Relaxed structures: amorphous As19Se37S31Te13

A learned potential made each cell by melting and quenching, and DFT then relaxed it at 0 K.

A cell of the glass, with its volume free (As18S30Se36Te13), relaxed in r2SCAN+rVV10:
97
Lattice="14.2735 0 0 0 14.2735 0 0 0 14.2735" pbc="T T T"
S 6.347 2.741 0.27
Se 5.927 12.011 1.007
Se 5.127 8.171 1.195
As 7.544 7.795 1.309
Se 13.979 9.404 1.411
Se 10.912 7.779 1.51
Se 2.089 9.599 1.503
As 13.743 4.354 1.694
S 7.624 5.512 1.664
Se 9.608 11.458 1.653
S 1.039 6.012 2.061
S 8.045 0.023 2.811
Se 11.882 1.764 2.751
As 7.637 12.037 2.802
Se 11.741 5.006 2.898
S 1.434 1.879 3.136
Se 12.482 13.832 3.093
Te 10.142 9.265 3.225
S 7.699 8.606 3.385
Se 13.307 10.516 3.362
S 4.654 13.458 3.51
Te 0.861 14.032 3.461
S 6.987 5.105 3.551
S 3.736 6.077 3.698
As 6.284 0.762 3.974
As 1.553 5.817 4.219
As 13.261 8.263 4.54
S 1.273 8.115 4.577
Se 4.225 9.602 4.703
Te 12.279 3.416 4.849
Te 8.931 4.369 4.821
S 5.839 10.792 5.492
Se 4.493 3.536 5.624
As 4.843 5.925 5.678
Te 10.015 6.842 5.725
S 9.986 12.312 5.75
As 4.683 12.803 5.686
S 0.394 14.131 6.034
Te 10.201 0.605 6.077
S 6.481 14.103 6.098
Se 12.32 6.071 6.4
S 1.894 1.028 6.692
Se 12.694 9.156 6.731
Se 13.079 11.449 6.655
Te 2.923 8.788 6.898
S 1.174 2.91 7.041
S 3.149 6.408 7.188
S 9.037 11.626 7.372
Se 1.073 11.613 7.644
Te 4.64 2.529 8.025
As 7.159 5.195 8.189
S 4.911 9.008 8.397
Se 9.551 0.454 8.495
Se 7.123 2.82 8.552
Se 5.225 11.159 8.684
Se 9.448 5.04 8.881
As 10.527 12.521 8.95
S 1.144 9.969 9.061
Se 13.671 14.142 9.102
As 0.627 3.287 9.241
Se 10.055 8.833 9.206
S 3.853 4.208 9.372
Se 12.89 2.005 9.612
Se 12.181 9.168 9.984
S 6.219 5.97 10.139
S 7.375 7.647 10.184
Se 2.244 1.995 10.491
As 9.513 6.864 10.59
Se 5.508 13.761 10.671
S 9.335 12.215 10.838
S 11.913 4.918 10.898
Te 1.294 13.893 10.853
As 4.519 11.584 10.984
Se 0.359 10.727 11.095
As 10.402 3.428 11.537
Se 1.98 5.893 11.842
S 8.016 1.516 12.012
As 2.262 9.412 12.032
Se 6.373 10.361 12.081
Te 10.822 13.552 12.188
S 4.729 0.576 12.405
As 6.94 3.505 12.442
Se 11.696 9.285 12.509
As 13.456 3.696 12.573
Se 9.493 9.018 12.666
Se 8.899 4.864 12.895
Se 0.896 7.652 12.941
Te 5.086 7.283 13.113
S 11.676 2.464 13.226
Se 3.648 5.162 13.336
S 7.119 11.93 13.412
Te 12.492 11.692 13.496
Te 0.352 0.025 13.591
As 6.718 0.678 13.687
Se 2.534 10.928 13.93
Se 1.003 2.362 13.975
S 13.145 5.413 14.062

A cell of the glass, with its volume free (As20S32Se38Te13), relaxed in r2SCAN+rVV10:
103
Lattice="14.4248 0 0 0 14.4248 0 0 0 14.4248" pbc="T T T"
S 14.077 2.055 0.238
As 3.994 0.031 0.283
S 3.729 2.285 0.594
Se 7.154 7.437 0.655
Se 2.103 11.345 0.663
Se 2.916 7.725 0.754
Se 7.222 11.574 0.845
As 11.938 2.44 0.876
Te 9.575 9.364 1.275
Se 11.632 10.912 1.516
As 0.556 3.664 1.561
Se 10.707 7.051 1.591
Te 7.948 2.964 1.929
Te 8.306 13.386 2.311
Se 4.242 13.383 2.45
S 13.161 4.243 2.534
Se 5.795 8.247 2.499
S 11.639 0.947 2.574
Se 1.706 1.49 2.837
Se 14.303 7.643 2.973
S 9.789 3.95 3.162
Te 4.737 4.765 3.229
Te 0.185 13.697 3.375
As 11.961 7.587 3.574
Se 5.321 0.511 3.791
S 6.242 6.575 3.83
Te 0.658 9.914 3.815
As 11.53 11.435 3.822
Se 2.549 5.862 3.955
Se 9.129 11.871 4.14
As 11.122 2.409 4.23
Te 3.173 1.717 4.84
S 11.266 9.347 4.792
Se 4.934 10.405 4.953
Se 1.85 12.819 5.01
Se 9.522 0.845 5.151
S 6.953 3.045 5.314
Se 11.898 5.887 5.349
Se 13.514 0.489 5.825
As 7.072 9.668 5.95
Se 0.714 3.403 6.048
Te 9.508 6.08 5.961
S 0.504 9.616 6.204
Te 2.102 5.54 6.446
As 8.7 2.548 6.691
As 5.685 4.344 6.698
S 3.743 10.746 6.776
S 6.433 7.791 7.097
Se 2.44 8.992 7.073
As 0.507 13.353 7.05
Se 12.313 8.442 7.773
S 6.966 10.9 7.841
S 13.087 1.552 7.863
S 4.6 2.713 7.861
Te 9.806 8.139 7.898
S 11.617 12.595 7.935
S 1.873 0.394 8.132
Se 7.775 0.945 8.242
As 0.747 2.343 8.295
S 7.255 4.515 8.365
Te 12.78 4.81 8.653
As 6.81 8.963 9.052
As 6.373 2.603 9.33
As 4.325 6.576 9.29
As 11.049 14.373 9.324
As 10.577 11.221 9.382
Se 13.218 7.186 9.533
Se 10.492 4.24 9.558
S 4.428 12.448 9.686
Se 4.575 8.876 9.984
S 2.294 6.371 10.077
Se 2.376 11.505 10.05
S 9.641 13.004 10.504
S 12.338 10.683 10.737
Se 13.025 0.035 10.797
S 5.729 5.556 10.929
Te 3.028 3.884 10.991
Se 9.928 7.091 11.036
Se 5.324 13.062 11.527
Se 3.848 1.377 11.551
Te 10.832 2.471 11.586
S 1.586 12.846 11.592
S 9.212 9.114 11.667
S 0.806 3.158 11.769
Se 14.003 4.913 12.028
S 6.655 11.196 12.022
Se 8.432 2.83 12.339
As 11.012 10.164 12.543
As 12.002 13.406 12.701
Se 4.75 6.107 12.812
S 10.818 6.666 13.06
Se 12.374 8.229 13.097
As 0.682 11.385 13.082
S 8.096 11.921 13.181
As 5.218 2.38 13.265
S 6.043 7.919 13.264
S 1.283 7.653 13.599
S 11.004 0.696 13.842
Se 13.984 13.24 14.103
S 6.174 0.471 14.162
Se 8.25 4.296 14.187
Se 14.396 5.979 14.185
Se 3.707 9.764 14.362

A cell of the glass, with its volume free (As18S30Se36Te13), relaxed in r2SCAN+rVV10:
97
Lattice="14.027 0 0 0 14.027 0 0 0 14.027" pbc="T T T"
S 13.615 10.952 0.025
Se 2.045 5.066 0.076
S 5.325 13.555 0.076
Te 9.347 2.894 0.24
Se 0.671 0.016 0.253
Se 9.175 8.059 0.543
Se 12.351 4.052 0.629
S 6.365 10.019 0.561
Se 3.071 10.957 0.697
Te 11.576 9.35 0.876
As 1.042 2.156 1.364
Se 9.267 0.344 1.551
Se 3.464 6.166 1.609
As 0.945 10.084 1.583
S 7.939 9.408 1.712
As 13.172 13.068 1.998
S 9.328 4.624 2.11
S 7.418 5.34 2.11
Te 13.325 6.435 2.266
Se 10.743 10.924 2.492
S 3.989 11.666 2.591
Se 2.673 1.323 2.93
Se 0.576 11.71 3.328
S 0.492 4.751 3.529
Se 6.004 0.142 3.569
As 2.734 5.094 3.644
Se 13.087 0.792 3.718
As 9.657 1.225 3.685
Te 5.027 8.188 3.917
S 13.983 8.146 3.98
Se 7.32 2.038 4.053
Se 3.388 10.307 4.16
Te 6.854 5.589 4.41
As 7.886 11.718 4.549
As 1.186 1.361 4.796
Se 9.786 13.221 5.079
Se 3.291 6.895 5.239
S 10.661 4.892 5.449
S 6.127 12.889 5.356
S 11.557 9.965 5.498
Se 9.952 6.96 5.56
Te 4.784 3.362 5.752
Se 13.797 7.229 5.927
Se 2.208 13.471 5.857
Se 8.315 10.355 6.518
Te 13.129 11.482 6.491
S 10.781 1.924 6.803
Se 2.454 3.903 6.775
As 11.744 8.157 6.812
As 8.537 1.433 7.082
S 6.306 7.183 7.128
As 6.098 9.459 7.092
S 5.348 1.637 7.432
As 10.444 4.021 7.554
Se 13.899 1.154 7.828
Se 2.894 9.899 7.786
S 8.229 3.568 7.927
As 2.29 0.639 8.009
S 13.694 3.302 8.04
Se 11.552 12.502 8.208
S 5.249 12.572 8.814
Se 2.957 4.823 8.882
Se 8.68 0.061 9.117
Se 1.014 9.336 9.081
S 9.143 7.063 9.182
S 5.487 2.36 9.331
Se 12.607 6.231 9.347
As 6.822 7.17 9.338
S 6.591 9.412 9.344
S 1.797 12.994 9.511
As 3.455 11.42 9.616
Se 10.114 9.954 9.812
As 12.572 11.874 10.332
Te 3.185 2.742 10.369
Te 12.682 3.753 10.384
Se 9.141 1.876 10.614
As 1.538 7.481 10.599
As 6.041 13.546 10.731
Se 12.789 0.231 10.891
S 9.618 8.005 10.919
S 13.312 7.47 10.986
S 10.617 11.387 11.418
Te 4.311 8.855 11.701
S 6.895 11.612 11.669
Se 0.634 3.412 11.782
S 6.513 3.818 11.988
S 5.002 5.117 12.24
Te 3.785 13.517 12.219
S 9.371 0.639 12.407
Se 9.318 4.869 12.356
Se 1.995 8.48 12.745
Se 11.6 5.373 12.885
Te 5.955 7.239 13.142
Te 11.828 0.295 13.204
As 7.097 12.138 13.816
Se 6.779 2.702 13.923
S 2.723 2.95 14.023

A cell of the glass, with its volume free (As20S32Se38Te13), relaxed in r2SCAN+rVV10:
103
Lattice="14.475 0 0 0 14.475 0 0 0 14.475" pbc="T T T"
As 2.316 1.222 0.007
As 6.511 5.004 0.141
Se 4.561 0.345 0.296
Te 13.566 7.456 0.463
S 14.143 3.208 0.604
As 12.072 4.089 0.669
Se 3.124 6.952 0.721
Se 3.889 12.753 1.143
S 8.332 5.667 1.394
Se 4.788 8.481 1.413
As 10.582 11.731 1.409
Se 9.177 13.673 1.437
As 13.486 1.24 1.505
Se 5.376 3.583 1.757
Te 10.437 8.539 1.892
S 7.31 10.463 1.876
Se 11.298 2.184 1.963
Se 1.102 11.152 2.75
Te 7.456 2.643 2.926
As 13.248 10.356 2.94
Se 7.275 6.719 3.022
S 11.91 12.221 3.191
As 8.261 8.965 3.315
Te 7.498 12.587 3.268
Se 11.181 6.594 3.404
Se 4.072 9.385 3.462
Se 0.351 1.435 3.589
Se 6.422 0.601 3.848
Se 1.446 5.153 3.881
S 0.243 6.955 3.917
Se 14.407 3.416 4.715
Se 4.027 3.244 4.797
Se 10.297 0.088 4.943
As 3.972 6.603 4.861
S 5.437 8.382 4.929
Se 3.601 13.248 4.855
S 13.036 9.684 5.04
Se 1.907 11.606 4.956
S 5.466 12.156 5.058
S 9.545 2.123 5.405
S 11.103 3.422 5.632
S 5.203 4.862 5.722
Te 10.793 7.712 5.684
Te 0.863 8.416 5.869
S 8.821 6.296 6.079
Se 13.822 13.506 6.457
As 2.776 2.256 6.666
S 2.82 7.161 6.716
S 10.195 13.514 6.881
Te 7.639 10.91 7.125
Se 8.07 13.434 7.441
Se 4.884 1.796 7.738
As 13.258 11.455 7.708
Se 11.212 4.003 7.776
As 8.995 5.124 7.95
S 2.404 4.014 8.038
Te 14.449 4.306 8.004
Te 13.618 7.107 8.18
S 0.98 10.738 8.189
As 12.831 0.151 8.34
Se 9.817 10.265 8.263
S 6.187 6.499 8.524
Se 0.388 1.06 9.246
S 3.777 13.439 9.315
Se 9.731 6.871 9.406
As 4.133 6.43 9.512
S 12.717 12.684 9.524
S 3.924 1.024 9.554
Te 9.363 1.581 9.649
Se 1.057 7.434 9.831
Se 12.641 9.346 9.794
As 6.665 8.277 9.871
Se 7.318 3.054 10.054
As 0.455 9.807 10.204
S 4.459 8.527 10.364
Se 9.247 10.127 10.608
Se 8.003 14.091 10.591
Te 13.537 2.463 10.919
S 6.096 11.401 11.097
Se 4.815 4.973 11.351
As 4.645 13.129 11.376
Te 2.506 3.813 11.485
As 8.876 5.921 11.49
Se 10.139 11.909 11.743
As 11.888 5.351 11.9
S 7.174 7.339 11.941
S 2.954 11.741 12.071
As 6.551 2.329 12.262
S 1.816 0.561 12.363
S 7.838 0.479 12.629
S 0.363 13.655 12.621
Te 12.719 0.439 12.671
S 10.525 6.91 12.77
Se 12.027 10.763 12.798
S 11.251 3.502 13.071
Se 13.97 5.814 13.07
Se 6.275 11.155 13.266
S 2.313 7.884 13.39
S 7.903 3.486 13.692
Se 0.641 9.244 13.931
As 3.867 10.966 13.927
Se 2.874 3.548 13.999
S 12.294 12.21 14.418

A cell of the glass, with its volume free (As18S30Se36Te13), relaxed in r2SCAN+rVV10:
97
Lattice="14.1569 0 0 0 14.1569 0 0 0 14.1569" pbc="T T T"
S 11.879 13.057 0.039
Se 6.529 7.116 0.1
As 6.775 14.034 0.432
Te 11.118 3.769 0.511
Se 8.077 1.891 0.724
Se 14.096 10.56 0.68
Se 3.872 3.618 1.011
S 10.305 5.969 0.996
Se 6.843 4.845 1.12
S 6.475 11.025 1.191
S 3.415 14.146 1.217
Se 0.654 5.22 1.398
Te 13.05 8.438 1.932
As 1.712 3.079 2.014
Te 7.933 8.143 2.061
Se 4.579 10.35 2.126
Se 0.294 14.101 2.431
As 8.632 5.646 2.497
As 2.268 12.72 2.519
Se 3.805 6.609 2.808
Se 11.93 3.269 2.893
Se 6.675 13.825 2.905
S 9.591 12.204 2.964
As 4.549 0.842 3.117
As 4.479 4.34 3.238
S 13.202 12.495 3.339
Te 13.354 5.355 3.428
Te 10.174 0.325 3.514
Se 0.857 8.475 3.6
S 2.459 3.514 4.09
Se 11.699 9.542 4.145
S 4.988 10.45 4.306
S 3.377 13.508 4.38
Se 7.962 2.99 4.847
Se 8.63 11.458 4.751
Se 12.168 13.592 4.94
Se 3.798 7.358 5.038
S 5.606 8.634 5.01
S 8.935 7.802 5.387
As 13.762 9.601 5.405
S 9.822 6.031 5.86
As 7.733 5.015 6.182
S 12.232 3.062 6.369
Te 10.64 10.941 6.357
Te 1.536 0.889 6.615
Te 4.972 1.241 6.627
Se 7.584 1.436 6.551
S 4.682 4.035 6.704
S 13.704 7.792 6.816
Se 5.346 12.706 6.755
S 0.958 12.728 6.899
Se 10.627 1.492 7.048
Se 8.884 9.151 7.149
Se 3.812 9.194 7.873
S 13.289 3.541 7.958
Se 8.112 4.026 8.368
S 13.027 8.772 8.505
Te 6.992 12.575 8.64
Se 0.271 1.746 8.686
S 1.972 10.049 8.718
As 2.222 12.306 8.762
Te 5.072 4.812 8.897
Se 8.055 6.342 9.044
As 11.083 7.583 8.976
Se 10.457 1.864 9.312
S 2.856 4.021 9.545
Se 4.619 8.075 9.84
Se 6.726 8.936 10.142
Se 11.752 0.047 10.199
Se 0.356 12.388 10.344
Se 1.465 6.89 10.403
As 5.43 0.865 10.544
S 11.721 5.954 10.532
S 10.474 9.168 10.466
Se 5.452 12.576 10.671
S 10.237 12.862 11.077
As 2.215 0.978 11.499
S 7.469 1.149 11.47
As 2.353 5.003 11.555
As 7.659 6.242 11.554
S 0.342 3.943 11.732
S 5.618 5.507 11.795
Se 9.024 4.161 12
S 12.337 6.939 12.204
S 4.228 1.438 12.403
As 10.313 7.938 12.419
Te 1.779 12.713 12.424
Te 1.051 8.344 12.512
S 4.244 10.123 12.782
As 7.147 2.949 12.879
Se 0.847 2.247 13.053
Te 6.593 9.834 13.088
As 10.087 13.956 13.088
As 12.423 11.14 13.153
Se 3.254 8.285 13.683
S 8.479 12.633 13.975
Se 10.632 9.698 14.053

A cell of the glass, with its volume free (As20S32Se38Te13), relaxed in r2SCAN+rVV10:
103
Lattice="14.4544 0 0 0 14.4544 0 0 0 14.4544" pbc="T T T"
S 7.825 11.467 0.276
Se 5.255 13.488 0.28
Se 7.762 3.059 0.36
Se 11.309 7.497 0.358
As 11.806 1.905 0.58
S 14.283 9.401 0.596
Se 1.763 11.987 0.932
As 6.325 8.742 0.975
S 11.438 4.001 1.196
Te 2.429 1.499 1.631
Se 10.474 12.089 1.679
S 5.087 6.989 1.815
Se 9.765 14.228 2.213
Se 13.347 1.142 2.387
Se 3.208 7.948 2.408
Se 4.814 1.789 2.47
Se 8.319 2.512 2.583
S 12.427 11.423 2.552
Te 9.195 7.947 2.674
Se 0.176 8.896 2.711
S 2.545 12.538 2.883
As 4.608 11.461 3.028
Te 13.375 6.73 3.257
Te 8.18 10.546 3.261
Se 9.076 4.584 3.449
Se 13.144 2.569 4.213
S 3.22 4.431 4.317
Se 5.642 13.185 4.317
Se 7.118 5.393 4.498
Te 11.141 7.571 4.607
Te 8.369 13.402 4.595
Se 3.114 8.575 4.708
Se 12.31 10.97 4.713
As 4.399 2.439 4.775
S 4.443 10.347 5.006
Se 10.919 2.184 5.095
Te 11.204 14.121 5.224
Se 2.45 1.103 5.362
S 1.479 4.351 5.411
S 8.731 9.993 5.578
S 14.042 12.16 5.654
S 7.803 2.038 5.75
Te 4.66 6.301 6.419
As 7.721 4.137 6.516
S 8.308 11.723 6.54
As 2.049 2.87 7.062
As 3.896 13.234 7.137
Se 5.486 4.159 7.556
S 12.134 7.349 7.6
Se 0.512 9.405 7.611
Se 13.619 11.412 7.625
Se 14.186 2.825 7.723
S 11.062 13.558 7.662
S 5.063 0.671 7.779
Se 2.072 6.595 8.149
S 5.37 7.965 8.052
Se 8.39 1.798 8.305
As 13.894 0.54 8.494
S 10.937 4.239 8.468
S 11.61 0.795 8.645
S 2.129 13.478 8.613
As 7.012 14.234 8.597
S 8.795 7.189 8.662
S 4.888 11.872 8.751
As 3.424 8.417 9.149
As 10.878 6.369 9.205
As 13.492 8.336 9.167
S 8.328 10.852 9.621
S 0.439 6.644 9.711
As 3.875 13.387 10.111
Se 11.2 3.427 10.524
S 2.723 4.033 10.643
Se 11.52 11.759 10.557
S 0.076 0.623 10.701
S 9.336 12.232 10.724
As 4.618 5.3 10.791
As 8.008 7.368 10.797
Se 6.951 9.611 10.819
Te 8.953 1.777 10.979
Se 4.048 2.315 11.027
Se 6.754 14.414 10.984
Se 3.841 7.515 11.339
S 10.012 8.068 11.642
Se 7.617 3.7 11.834
As 12.611 0.775 11.878
S 0.889 9.119 11.879
Se 3.202 11.807 11.89
Se 0.511 11.233 12.21
Te 12.522 6.61 12.648
Te 12.29 11.21 12.929
S 4.868 5.096 13.064
As 4.706 2.878 13.343
S 13.469 2.196 13.419
As 6.11 11.532 13.409
Te 9.871 4.099 13.671
Se 13.091 13.571 13.671
Se 0.301 6.099 13.755
As 9.449 8.657 13.787
Te 2.934 13.823 13.819
As 1.441 8.211 13.936
Se 7.542 7.136 14.051
S 4.83 9.711 14.063
Se 2.523 3.341 14.34
